Relaxed structures: Fm-3m Ag(111) on P63/mmc Ti2GaN(0001)

1 cell of Ag(111) on 1 of Ti2GaN(0001), with [01-1] along [11-20]; the film is strained by +3.7% and +3.7% in the plane and −2.8% along its normal. The learned potential PET-MAD placed the film on the substrate, for up to three pairs of terminations. DFT then relaxed up to 6 Å on each side of the interface, with the rest of the substrate held and the rest of the film rigid, and the same atoms of each slab alone.

The interface (Ag5Ga2N2Ti4), relaxed in r2SCAN+rVV10:
13
Lattice="2.993 0 0 -1.4965 2.592 0 0 0 35.84" pbc="T T F"
Ga -0.003 1.727 6.705
Ti 1.493 0.864 8.862
N 2.988 0.001 10.015
Ti -0.005 1.729 11.171
Ga 1.496 0.864 13.306
Ti -0.003 1.73 15.453
N 2.988 0.003 16.608
Ti 1.489 0.867 17.733
Ag -0.014 1.738 20.022
Ag 2.99 0.004 22.318
Ag 1.499 0.864 24.591
Ag 0.006 1.728 26.873
Ag 0.004 0 29.155

The strained slab of Fm-3m Ag(111) alone (Ag5), relaxed in r2SCAN+rVV10:
5
Lattice="2.993 0 0 -1.4965 2.592 0 0 0 22.4" pbc="T T F"
Ag -0.005 1.73 6.639
Ag -0.004 0.006 8.92
Ag 1.49 0.87 11.197
Ag -0.003 1.733 13.479
Ag 2.988 0.006 15.76

The interface (Ag5Ga2N2Ti4), relaxed in r2SCAN+rVV10:
13
Lattice="2.993 0 0 -1.4965 2.592 0 0 0 35.84" pbc="T T F"
Ti 0.001 1.725 6.796
N 0.001 0.001 7.938
Ti 1.498 0.864 9.083
Ga 0 1.728 11.218
Ti 1.499 0.861 13.359
N -1.493 2.588 14.519
Ti 0.003 1.724 15.68
Ga 1.498 0.86 17.816
Ag 0.005 1.721 19.915
Ag 1.499 0.856 22.211
Ag 1.497 2.584 24.477
Ag 0.001 1.717 26.759
Ag 1.497 0.856 29.041
